Relaxed surfaces of Zr2Sc4Al3Tc3 (P-3m1)

Miller indices refer to the conventional cell with roughly a = 4.7 Å, c = 11.4 Å. A slab's termination, or an adsorbate's site, needn't be the most stable one. Unless it was free, the lattice is the bulk crystal's, which may come from another functional.

A (0001) slab (6 Al, 8 Sc, 6 Tc and 4 Zr atoms), relaxed in r2SCAN:
24
Lattice="4.6852 0 0 0 8.115 0 0 0 26.4561" pbc="T T F"
Al 0 0.082 7.78
Sc 0 2.898 8.41
Sc 2.343 6.571 8.368
Tc 2.343 1.293 9.391
Tc 0 5.492 9.565
Zr 2.343 4.017 10.271
Zr 0 0.035 10.436
Al 0 2.752 11.297
Al 2.343 6.714 11.265
Sc 2.343 1.36 12.284
Sc 0 5.407 12.325
Tc 2.343 4.047 13.2
Tc 0 0.01 13.256
Sc 2.343 6.765 14.131
Sc 0 2.697 14.172
Al 2.343 1.306 15.159
Al 0 5.458 15.191
Zr 2.343 4.022 16.02
Zr 0 0.041 16.185
Tc 2.343 6.681 16.891
Tc 0 2.764 17.065
Sc 2.343 1.16 18.046
Sc 0 5.601 18.088
Al 2.343 3.975 18.676

A (0001) slab (3 Al, 4 Sc, 3 Tc and 2 Zr atoms), relaxed in r2SCAN with the first 4 atoms held:
12
Lattice="4.6852 0 0 -2.3426 4.0575 0 0 0 25.4979" pbc="T T F"
Al 0 2.705 11.341
Sc 2.343 1.352 12.274
Tc 0 0 13.228
Sc 0 2.705 14.182
Al 0 0 7.789
Sc 0 2.705 8.477
Tc 2.343 1.352 9.32
Zr 0 0 10.463
Al 2.343 1.352 15.148
Zr 0 0 16.177
Tc 0 2.705 16.885
Sc 2.343 1.352 18.02

A (11-20) slab (15 Al, 20 Sc, 15 Tc and 10 Zr atoms), relaxed in r2SCAN:
60
Lattice="8.115 0 0 0 11.4561 0 0 0 24.3703" pbc="T T F"
Sc 6.771 0.951 7.43
Sc 1.405 4.733 7.433
Sc 6.71 6.723 7.433
Sc 1.344 10.505 7.43
Zr 4.042 2.874 7.474
Zr 4.073 8.582 7.474
Al 4.057 0 7.579
Al 6.736 3.838 7.578
Al 1.379 7.618 7.578
Tc 1.387 1.963 7.82
Tc 4.057 5.728 7.752
Tc 6.728 9.493 7.82
Al 0 0 9.776
Tc 5.385 1.952 9.783
Al 2.716 3.828 9.795
Tc 0 5.728 9.754
Al 5.399 7.628 9.795
Tc 2.73 9.504 9.783
Sc 2.692 0.967 9.892
Zr 0.025 2.866 9.871
Sc 5.398 4.795 9.878
Sc 2.717 6.662 9.878
Zr 8.09 8.59 9.871
Sc 5.423 10.489 9.892
Al 4.057 0 12.185
Sc 6.772 0.949 12.185
Tc 1.348 1.95 12.185
Zr 4.067 2.881 12.185
Al 6.78 3.827 12.185
Sc 1.356 4.786 12.185
Tc 4.057 5.728 12.185
Sc 6.759 6.67 12.185
Al 1.335 7.63 12.185
Zr 4.048 8.575 12.185
Tc 6.767 9.506 12.185
Sc 1.343 10.507 12.185
Sc 2.692 0.967 14.478
Zr 0.025 2.866 14.499
Sc 5.398 4.795 14.492
Sc 2.717 6.662 14.492
Zr 8.09 8.59 14.499
Sc 5.423 10.489 14.478
Al 0 0 14.594
Tc 5.385 1.952 14.587
Al 2.716 3.828 14.575
Tc 0 5.728 14.616
Al 5.399 7.628 14.575
Tc 2.73 9.504 14.587
Tc 1.387 1.963 16.55
Tc 6.728 9.493 16.55
Tc 4.057 5.728 16.619
Al 4.057 0 16.791
Al 6.736 3.838 16.792
Al 1.379 7.618 16.792
Sc 6.771 0.951 16.941
Zr 4.042 2.874 16.896
Sc 1.405 4.733 16.937
Sc 6.71 6.723 16.937
Zr 4.073 8.582 16.896
Sc 1.344 10.505 16.941

A (01-14) slab (15 Al, 20 Sc, 15 Tc and 10 Zr atoms), relaxed in r2SCAN:
60
Lattice="4.6852 0 0 0 19.8658 0 0 0 24.4075" pbc="T T F"
Sc 2.343 1.734 7.417
Sc 2.343 11.589 7.442
Zr 2.343 4.909 7.49
Sc 2.343 8.268 7.459
Zr 2.343 14.954 7.518
Sc 2.343 18.191 7.462
Al 0 0.038 7.625
Al 0 6.56 7.587
Al 0 13.295 7.59
Tc 0 3.357 7.801
Tc 0 9.873 7.819
Tc 0 16.588 7.837
Tc 2.343 0.025 9.839
Al 2.343 3.302 9.819
Tc 2.343 6.604 9.777
Al 2.343 9.962 9.765
Tc 2.343 13.264 9.768
Al 2.343 16.566 9.84
Sc 0 1.687 9.917
Sc 0 4.943 9.92
Zr 0 8.299 9.868
Sc 0 11.577 9.863
Sc 0 14.935 9.917
Zr 0 18.209 9.922
Al 0 0.014 12.235
Zr 2.343 1.666 12.22
Sc 2.343 4.97 12.22
Al 0 6.63 12.204
Sc 2.343 8.289 12.188
Tc 0 9.968 12.154
Zr 2.343 11.594 12.187
Al 0 13.245 12.173
Sc 2.343 14.906 12.198
Tc 0 16.563 12.204
Sc 2.343 18.22 12.209
Tc 0 3.292 12.253
Sc 0 1.683 14.545
Zr 0 4.96 14.54
Sc 0 8.317 14.487
Sc 0 11.572 14.49
Zr 0 14.917 14.486
Sc 0 18.191 14.491
Al 2.343 3.297 14.643
Tc 2.343 6.656 14.63
Al 2.343 9.958 14.589
Tc 2.343 13.234 14.568
Al 2.343 16.559 14.567
Tc 2.343 19.862 14.64
Tc 0 3.386 16.589
Tc 0 9.902 16.606
Tc 0 16.537 16.57
Al 0 6.7 16.821
Al 0 13.222 16.783
Al 0 19.831 16.818
Sc 2.343 4.992 16.949
Zr 2.343 8.35 16.918
Sc 2.343 14.935 16.946
Zr 2.343 18.172 16.889
Sc 2.343 1.671 16.965
Sc 2.343 11.525 16.991

A (01-11) slab (18 Al, 24 Sc, 18 Tc and 12 Zr atoms), relaxed in r2SCAN with the first 24 atoms held:
72
Lattice="9.3703 0 0 -2.3426 12.1534 0 0 0 25.5266" pbc="T T F"
Sc 0 2.709 11.325
Sc 4.685 2.709 11.325
Sc 2.343 6.758 11.325
Sc 7.028 6.758 11.325
Zr 0 10.796 11.33
Zr 4.685 10.796 11.33
Tc 2.343 4.085 12.272
Tc 7.028 4.085 12.272
Tc 0 8.109 12.282
Tc 4.685 8.109 12.282
Tc 2.343 12.132 12.292
Tc 7.028 12.132 12.292
Sc 2.343 1.354 13.239
Sc 7.028 1.354 13.239
Zr 0 5.422 13.234
Zr 4.685 5.422 13.234
Sc 2.343 9.459 13.239
Sc 7.028 9.459 13.239
Al 0 2.709 14.194
Al 4.685 2.709 14.194
Al 2.343 6.782 14.187
Al 7.028 6.782 14.187
Al 0 10.79 14.202
Al 4.685 10.79 14.202
Sc 2.288 1.468 7.491
Sc 7.056 1.48 7.488
Sc -0.054 5.407 7.469
Sc 4.754 5.371 7.472
Zr 2.334 9.168 7.568
Zr 7.027 9.447 7.575
Tc -0.001 2.787 8.624
Tc 4.693 2.758 8.623
Tc 2.342 6.817 8.6
Tc 7.028 6.791 8.6
Tc -0.036 10.696 8.611
Tc 4.709 10.693 8.612
Sc 9.366 0.007 9.322
Zr 2.351 4.089 9.309
Zr 7.029 4.077 9.326
Sc 2.338 12.124 9.299
Sc -0.027 8.097 9.386
Sc 4.71 8.093 9.382
Al 2.346 1.371 10.345
Al 7.014 1.366 10.346
Al 0.002 5.41 10.343
Al 4.69 5.409 10.347
Al 2.343 9.424 10.367
Al 7.022 9.461 10.378
Sc 0.013 8.128 15.041
Sc 7.045 4.099 15.097
Sc 4.635 8.105 15.067
Zr 4.712 0.01 15.204
Sc 2.331 4.083 15.174
Zr 9.329 0.001 15.306
Tc 7.187 1.253 16.021
Tc -0.016 5.464 15.978
Tc 4.673 5.479 15.993
Tc 2.545 1.579 16.075
Tc 2.33 9.357 16.146
Tc 6.984 9.363 16.055
Al 4.498 10.814 16.777
Al -0.45 3.084 16.918
Sc 5.105 2.732 17.033
Zr 7.021 6.68 17.059
Zr 2.117 6.757 17.099
Sc 0.213 11.262 17.178
Al -0.139 8.502 17.721
Al 4.526 8.269 17.832
Al 0.425 0.928 17.988
Sc 2.156 3.35 18.101
Sc 6.874 10.129 18.381
Al 4.402 5.555 18.471

A (10-10) slab (9 Al, 12 Sc, 9 Tc and 6 Zr atoms), relaxed in r2SCAN:
36
Lattice="4.6852 0 0 0 11.4561 0 0 0 25.8199" pbc="T T F"
Sc 0 4.672 7.495
Al 0 7.531 7.587
Sc 0 10.462 7.583
Tc 0 2.076 7.924
Al 2.343 0.084 8.766
Zr 2.343 8.601 8.781
Zr 2.343 2.938 8.919
Tc 2.343 5.76 8.857
Tc 0 9.498 10.095
Sc 0 0.971 10.227
Al 0 3.797 10.184
Sc 0 6.612 10.194
Al 2.343 7.627 11.495
Sc 2.343 10.508 11.516
Sc 2.343 4.771 11.588
Tc 2.343 1.951 11.66
Al 0 0 12.91
Zr 0 2.892 12.941
Tc 0 5.728 12.91
Zr 0 8.565 12.879
Sc 2.343 6.685 14.232
Tc 2.343 9.505 14.16
Sc 2.343 0.948 14.304
Al 2.343 3.829 14.325
Sc 0 4.844 15.626
Al 0 7.659 15.636
Sc 0 10.485 15.592
Tc 0 1.958 15.725
Zr 2.343 8.518 16.901
Zr 2.343 2.855 17.039
Tc 2.343 5.696 16.963
Al 2.343 11.372 17.054
Tc 0 9.38 17.896
Sc 0 0.994 18.237
Al 0 3.925 18.233
Sc 0 6.784 18.325

A (01-13) slab (24 Al, 32 Sc, 24 Tc and 16 Zr atoms), relaxed in r2SCAN:
96
Lattice="9.3703 0 0 -2.3426 16.7156 0 0 0 26.1232" pbc="T T F"
Al 8.914 0.403 7.777
Sc 6.285 1.636 7.754
Sc 2.43 1.374 7.978
Zr 2.095 4.702 8.196
Zr 7.168 4.756 8.195
Tc 8.85 2.899 8.312
Tc 4.318 3.379 8.327
Al 4.607 6.215 8.361
Al -0.025 6.657 8.47
Sc 6.902 8.139 8.52
Sc 2.417 8.161 8.487
Sc 2.336 11.512 8.941
Sc 7.096 11.512 8.962
Tc -0.016 9.664 9.1
Tc 4.651 9.775 9.08
Al 4.699 13.164 9.308
Al 0.06 13.267 9.354
Zr 2.424 14.968 9.513
Zr 7.06 14.846 9.585
Tc 4.703 16.575 9.874
Tc 0.002 16.392 10.074
Sc 4.634 1.302 10.24
Sc 0.073 1.309 10.347
Al 7.079 2.811 10.305
Al 2.416 2.949 10.411
Sc -0.049 4.524 10.59
Sc 4.708 4.529 10.608
Tc 2.303 6.161 10.585
Tc 7.023 6.212 10.624
Zr 4.689 7.84 10.864
Al 2.368 9.533 10.949
Zr 0.011 7.883 10.969
Al 7.041 9.529 10.99
Sc 0.01 11.168 11.327
Sc 4.691 11.165 11.319
Tc 2.367 12.887 11.484
Tc 7.027 12.863 11.549
Sc 4.684 14.511 11.831
Sc 0.016 14.461 11.922
Al 2.338 16.042 12.211
Al 7.048 15.993 12.311
Zr 7.034 0.997 12.535
Zr 2.35 0.994 12.585
Tc 4.665 2.593 12.714
Tc -0.006 2.626 12.777
Sc 2.337 4.28 12.947
Sc 7.026 4.252 12.897
Al -0.019 5.892 13.073
Al 4.704 5.927 13.05
Sc 2.348 7.538 13.177
Sc 7.03 7.567 13.227
Tc 4.692 9.193 13.346
Tc 0.02 9.226 13.409
Zr 2.335 10.825 13.538
Zr 7.021 10.822 13.588
Al 4.665 12.541 13.813
Al 0.005 12.492 13.912
Sc 2.326 14.073 14.201
Sc 7.029 14.023 14.293
Tc -0.024 15.647 14.639
Tc 4.686 15.672 14.574
Sc -0.006 0.654 14.804
Sc 4.675 0.651 14.796
Al 7.014 2.289 15.133
Al 2.317 2.286 15.174
Zr 4.674 3.935 15.155
Zr -0.004 3.978 15.259
Tc 7.032 5.606 15.499
Tc 2.382 5.658 15.538
Sc -0.023 7.29 15.515
Sc 4.734 7.295 15.533
Al 2.27 8.869 15.712
Al 6.977 9.008 15.819
Sc 4.612 10.51 15.776
Sc 0.051 10.517 15.884
Tc 2.341 12.142 16.049
Tc 7.01 11.96 16.249
Zr 4.653 13.688 16.538
Zr -0.081 13.567 16.61
Al 2.282 15.267 16.769
Al 7.014 15.37 16.815
Tc 0.034 2.044 17.043
Tc 4.701 2.155 17.024
Sc 2.349 0.306 17.183
Sc 6.959 0.307 17.161
Sc 2.268 3.657 17.636
Sc 7.153 3.68 17.604
Al 4.711 5.162 17.653
Al 0.078 5.604 17.762
Tc 0.367 8.44 17.797
Tc 5.206 8.92 17.811
Zr 2.591 7.116 17.927
Zr 6.887 7.063 17.928
Sc 2.255 10.444 18.146
Al 5.141 11.415 18.346
Sc 7.771 10.183 18.369

A (01-12) slab (12 Al, 16 Sc, 12 Tc and 8 Zr atoms), relaxed in r2SCAN:
48
Lattice="4.6852 0 0 0 14.039 0 0 0 29.3213" pbc="T T F"
Al 0 7.337 8.156
Zr 2.343 9.078 8.291
Tc 0 10.628 8.953
Sc 2.343 12.404 9.022
Sc 0 4.678 9.108
Tc 2.343 6.842 9.569
Al 0 0.025 9.733
Sc 2.343 1.723 10.064
Sc 0 8.617 10.527
Al 2.343 10.269 10.856
Tc 0 3.123 11.002
Zr 2.343 4.686 11.254
Zr 0 11.748 11.42
Al 0 6.111 11.779
Tc 2.343 13.309 11.801
Sc 2.343 7.77 12.431
Sc 0 0.791 12.476
Al 2.343 2.332 12.889
Tc 0 9.383 13.091
Sc 0 3.902 13.616
Sc 2.343 10.977 13.583
Tc 2.343 5.504 14.061
Al 0 12.497 14.192
Zr 0 6.987 14.62
Zr 2.343 0.049 14.701
Al 2.343 8.578 15.129
Tc 0 1.532 15.26
Sc 2.343 3.134 15.705
Sc 0 10.099 15.738
Tc 2.343 11.692 16.23
Al 0 4.704 16.432
Sc 2.343 6.245 16.846
Sc 0 13.305 16.891
Al 2.343 0.925 17.542
Tc 0 7.766 17.521
Zr 2.343 9.327 17.902
Zr 0 2.35 18.067
Tc 2.343 3.913 18.32
Al 0 10.806 18.466
Sc 2.343 12.458 18.794
Sc 0 5.313 19.258
Al 2.343 7.011 19.588
Tc 0 0.194 19.752
Sc 2.343 2.358 20.213
Sc 0 8.671 20.3
Tc 2.343 10.447 20.368
Zr 0 11.997 21.03
Al 2.343 13.738 21.166

A (11-21) slab (15 Al, 20 Sc, 15 Tc and 10 Zr atoms), relaxed in r2SCAN with the first 22 atoms held:
60
Lattice="8.115 0 0 4.0575 11.6931 0 0 0 26.2835" pbc="T T F"
Sc 6.762 6.077 11.134
Al 9.467 6.991 11.321
Zr 4.057 7.935 11.514
Tc 6.762 8.855 11.702
Sc 9.467 9.816 11.898
Al 4.057 10.755 12.09
Sc 2.705 0 12.282
Tc 5.41 0.961 12.479
Zr 8.115 1.88 12.667
Al 2.705 2.825 12.86
Sc 5.41 3.739 13.047
Tc 8.115 4.673 13.238
Sc 2.705 5.608 13.429
Al 5.41 6.522 13.616
Zr 8.115 7.466 13.809
Tc 10.82 8.386 13.997
Sc 5.41 9.346 14.193
Al 8.115 10.285 14.385
Sc 10.82 11.224 14.577
Tc 1.352 0.492 14.774
Zr 4.057 1.411 14.962
Al 6.762 2.356 15.155
Sc 3.119 1.121 7.676
Al 9.697 10.899 7.747
Zr 8.138 2.693 8.15
Tc 5.509 1.758 8.237
Al 2.563 3.856 8.321
Sc 5.435 4.597 8.326
Tc 8.038 5.335 8.807
Sc 2.652 6.675 8.765
Al 5.462 7.412 9.028
Zr 8.153 8.481 9.224
Tc 10.667 9.296 9.528
Sc 5.316 10.316 9.474
Al 8.103 11.276 9.877
Sc 6.837 0.482 10.044
Tc 1.472 1.4 10.095
Zr 4.101 2.39 10.405
Al 6.769 3.36 10.507
Sc 9.437 4.215 10.781
Tc 4.029 5.201 10.812
Sc 1.34 3.293 15.317
Tc 4.07 4.169 15.561
Sc 6.784 5.12 15.693
Al 9.482 6.071 15.948
Zr 4.014 6.977 16.079
Tc 6.723 7.902 16.368
Sc 9.402 8.89 16.579
Al 3.978 9.85 16.687
Tc 5.511 0.202 16.852
Sc 6.745 10.752 16.854
Zr 8.088 0.939 17.265
Al 2.661 1.884 17.406
Tc 8.114 3.796 17.607
Sc 5.471 2.749 17.667
Sc 2.674 4.655 18.058
Al 5.485 5.564 18.174
Tc 2.57 7.211 18.176
Zr 8.147 6.482 18.365
Sc 5.367 8.344 18.603

A (10-13) slab (24 Al, 32 Sc, 24 Tc and 16 Zr atoms), relaxed in r2SCAN:
96
Lattice="9.3703 0 0 2.3426 16.7156 0 0 0 26.1232" pbc="T T F"
Al 9.376 0.646 7.51
Al 4.694 7.115 7.75
Sc 2.433 9.365 7.798
Sc 6.945 9.36 7.801
Al 9.379 4.19 8.321
Zr 4.695 11.742 8.348
Tc 1.947 2.244 8.358
Tc 7.427 2.241 8.355
Zr 9.363 11.713 8.35
Sc 2.344 14.054 8.659
Sc 7.027 14.056 8.732
Tc 2.439 7.141 8.993
Tc 6.945 7.144 9.004
Sc 4.651 16.432 9.074
Sc 9.41 16.427 9.07
Al 9.376 8.991 9.22
Zr 4.684 1.902 9.346
Al 4.686 9.125 9.505
Tc 2.36 11.443 9.699
Tc 7.014 11.456 9.713
Sc 2.487 4.337 9.879
Sc 6.896 4.329 9.873
Zr 9.37 1.921 9.996
Al 4.658 13.817 10.299
Al 9.398 13.798 10.288
Sc 9.38 6.445 10.461
Sc 4.684 6.524 10.572
Tc 2.353 15.903 10.742
Tc 7.015 16.088 10.678
Zr 2.307 8.824 10.996
Zr 7.071 8.834 10.996
Al 2.526 1.739 11.078
Al 6.842 1.716 11.069
Sc 9.376 11.121 11.44
Sc 4.681 11.167 11.481
Tc 4.687 3.838 11.618
Tc 9.382 4.034 11.758
Sc 2.337 13.42 11.92
Sc 7.032 13.468 11.897
Al 2.318 6.159 12.134
Al 7.061 6.184 12.118
Zr 4.67 15.793 12.345
Zr 9.374 15.798 12.339
Tc 4.678 8.5 12.596
Tc 9.383 8.465 12.601
Sc 4.685 1.328 12.849
Sc 9.367 1.33 12.917
Al 2.339 10.777 13.073
Al 7.032 10.836 13.051
Sc 7.031 3.567 13.206
Sc 2.343 3.569 13.274
Tc 4.692 13.112 13.527
Tc 9.358 13.148 13.523
Zr 4.7 5.82 13.779
Zr 9.366 5.815 13.784
Al 2.309 15.428 14.005
Al 7.052 15.453 13.989
Sc 2.339 8.144 14.227
Sc 7.033 8.192 14.203
Tc 7.016 0.863 14.365
Tc 2.341 1.059 14.505
Sc 4.69 10.446 14.643
Sc 9.365 10.491 14.684
Al 4.502 3.158 15.045
Al 9.556 3.181 15.054
Zr 2.3 12.779 15.128
Zr 7.064 12.788 15.127
Tc 2.355 5.524 15.446
Tc 7.018 5.71 15.381
Sc 4.686 15.088 15.551
Sc 9.36 15.167 15.662
Al 4.712 7.796 15.824
Al 9.343 7.814 15.836
Zr 7.028 2.975 16.127
Sc 0.132 0.568 16.25
Sc 4.541 0.559 16.244
Tc 2.357 10.157 16.41
Tc 7.01 10.17 16.424
Al 4.685 12.487 16.618
Zr 2.344 2.995 16.777
Al 9.364 12.621 16.903
Sc 4.719 5.18 17.049
Sc 9.331 5.185 17.053
Tc 2.425 14.469 17.12
Tc 6.932 14.471 17.13
Sc 2.343 7.556 17.391
Sc 7.026 7.559 17.464
Al 7.019 0.707 17.802
Tc 5.08 2.653 17.765
Tc 8.971 2.656 17.768
Zr 4.675 9.871 17.776
Zr 9.378 9.9 17.773
Sc 6.937 12.247 18.325
Sc 2.425 12.252 18.322
Al 4.676 14.497 18.373
Al 7.022 4.25 18.613

A (20-21) slab (18 Al, 24 Sc, 18 Tc and 12 Zr atoms), relaxed in r2SCAN with the first 30 atoms held:
72
Lattice="4.6852 0 0 2.3426 23.2686 0 0 0 26.4911" pbc="T T F"
Sc 2.343 3.522 11
Sc 4.685 11.281 11
Zr 2.343 19.02 10.998
Al 2.343 6.319 11.495
Al 4.685 14.12 11.503
Al 2.343 21.854 11.499
Zr 4.685 1.418 12.001
Sc 2.343 9.158 11.998
Sc 4.685 16.916 11.998
Tc 4.685 4.225 12.498
Tc 2.343 12.01 12.503
Tc 4.685 19.709 12.493
Zr 4.685 7.032 12.995
Sc 2.343 14.803 12.998
Sc 4.685 22.561 12.998
Al 2.343 2.132 13.501
Al 4.685 9.866 13.497
Al 2.343 17.599 13.493
Sc 2.343 4.928 13.996
Zr 4.685 12.699 13.999
Sc 2.343 20.438 13.996
Tc 4.685 0.022 14.501
Tc 2.343 7.721 14.491
Tc 4.685 15.506 14.496
Sc 4.685 2.815 14.995
Sc 2.343 10.573 14.996
Zr 4.685 18.313 14.993
Al 4.685 5.611 15.491
Al 2.343 13.412 15.499
Al 4.685 21.146 15.495
Al 4.685 4.547 7.458
Al 2.343 12.263 7.469
Al 4.685 20.038 7.49
Zr 2.343 2.483 8.008
Sc 4.685 10.114 7.994
Sc 2.343 17.921 7.967
Tc 2.343 4.878 8.592
Tc 4.685 12.582 8.65
Tc 2.343 20.331 8.654
Zr 2.343 7.612 8.929
Sc 4.685 15.378 8.882
Sc 2.343 23.191 8.892
Al 4.685 18.28 9.548
Al 4.685 2.829 9.581
Al 2.343 10.541 9.566
Sc 4.685 5.759 10.026
Zr 2.343 13.512 10.013
Sc 4.685 21.273 10.012
Tc 2.343 0.869 10.338
Tc 4.685 8.493 10.362
Tc 2.343 16.283 10.354
Zr 2.343 0.727 15.998
Sc 4.685 8.442 15.975
Sc 2.343 16.239 15.998
Tc 2.343 19.041 16.52
Tc 2.343 3.54 16.555
Tc 4.685 11.32 16.601
Zr 2.343 6.304 16.966
Sc 4.685 14.059 17.018
Sc 2.343 21.831 16.996
Al 2.343 9.053 17.545
Al 4.685 1.277 17.605
Al 4.685 16.756 17.568
Zr 2.343 11.951 17.929
Sc 4.685 4.253 17.976
Sc 4.685 19.719 17.961
Tc 4.685 7.153 18.154
Tc 4.685 22.878 18.218
Tc 2.343 15.292 18.41
Sc 2.343 2.089 18.893
Sc 4.685 9.832 18.854
Zr 2.343 17.549 18.862

A (11-22) slab (15 Al, 20 Sc, 15 Tc and 10 Zr atoms), relaxed in r2SCAN with the first 24 atoms held:
60
Lattice="8.115 0 0 0 12.3771 0 0 0 25.4899" pbc="T T F"
Sc 1.352 1.759 10.761
Sc 5.41 7.943 10.76
Tc 4.057 2.642 11.122
Al 0 8.83 11.122
Sc 6.762 3.524 11.483
Sc 2.705 9.717 11.485
Al 1.352 4.388 11.837
Tc 5.41 10.625 11.856
Zr 4.057 5.28 12.201
Zr 0 11.493 12.212
Al 2.705 0.009 12.576
Tc 6.762 6.149 12.557
Sc 5.41 0.872 12.93
Sc 1.352 7.056 12.928
Tc 0 1.755 13.291
Al 4.057 7.943 13.291
Sc 2.705 2.637 13.652
Sc 6.762 8.83 13.653
Al 5.41 3.501 14.005
Tc 1.352 9.738 14.025
Zr 0 4.393 14.37
Zr 4.057 10.607 14.38
Tc 2.705 5.262 14.725
Al 6.762 11.499 14.745
Al 6.968 5.217 7.563
Zr 8.041 0.851 7.882
Tc 5.568 0.123 7.993
Zr 4.287 7.147 7.976
Al 2.681 1.609 8.29
Tc 6.612 7.605 8.399
Sc 5.439 2.661 8.55
Sc 1.392 8.789 8.607
Al 4.029 9.855 8.831
Tc 8.08 3.427 9.032
Sc 2.622 4.412 9.196
Sc 6.83 10.625 9.302
Al 5.431 5.293 9.749
Tc 1.364 11.512 9.688
Zr 0.072 6.165 9.998
Zr 4.096 0.012 10.094
Tc 2.774 7.03 10.323
Al 6.759 0.9 10.352
Sc 5.415 6.208 15.052
Sc 1.316 12.366 15.069
Al 8.091 7.002 15.433
Tc 4.001 0.873 15.569
Sc 2.723 7.942 15.865
Sc 6.682 1.752 15.967
Tc 5.41 8.876 16.094
Al 1.251 2.632 16.194
Zr 3.981 3.512 16.443
Zr 0.003 9.713 16.457
Tc 6.767 4.748 16.766
Al 2.727 10.621 16.936
Tc 8.08 12.128 17.23
Sc 1.288 5.236 17.272
Sc 5.508 11.377 17.303
Al 4.161 6.069 17.547
Sc 2.673 0.892 17.829
Sc 6.672 7.185 17.841

A (0001) slab (12 Al, 16 Sc, 12 Tc and 8 Zr atoms), relaxed in r2SCAN with the first 16 atoms held:
48
Lattice="8.115 0 0 0 9.3703 0 0 0 25.4979" pbc="T T F"
Al 5.41 0 11.341
Al 1.352 2.343 11.341
Al 5.41 4.685 11.341
Al 1.352 7.028 11.341
Sc 2.705 0 12.274
Sc 6.762 2.343 12.274
Sc 2.705 4.685 12.274
Sc 6.762 7.028 12.274
Tc 0 0 13.228
Tc 4.057 2.343 13.228
Tc 0 4.685 13.228
Tc 4.057 7.028 13.228
Sc 5.41 0 14.182
Sc 1.352 2.343 14.182
Sc 5.41 4.685 14.182
Sc 1.352 7.028 14.182
Sc 2.259 5.156 7.331
Sc 6.319 6.558 7.328
Al 7.433 3.778 7.418
Al 3.376 7.938 7.417
Sc 5.572 0.274 8.469
Sc 1.512 2.069 8.469
Al 5.135 4.288 8.623
Al 1.076 7.428 8.622
Tc 6.837 2.389 9.555
Tc 2.714 4.533 9.604
Tc 6.773 7.177 9.604
Tc 2.78 9.324 9.555
Zr 8.081 4.685 10.168
Zr 4.024 7.027 10.167
Zr 0.019 0.043 10.398
Zr 4.076 2.3 10.398
Al 2.707 0.004 15.143
Al 6.764 2.338 15.143
Al 2.698 4.693 15.138
Al 6.756 7.02 15.138
Zr 4.056 2.349 16.157
Zr 8.113 4.679 16.152
Zr 4.056 7.034 16.152
Zr 8.114 9.364 16.157
Tc 5.408 0.007 16.878
Tc 1.351 2.335 16.878
Tc 5.41 4.681 16.879
Tc 1.353 7.032 16.879
Sc 2.691 0.029 18.01
Sc 6.748 2.313 18.01
Sc 2.713 4.686 18.005
Sc 6.77 7.027 18.005
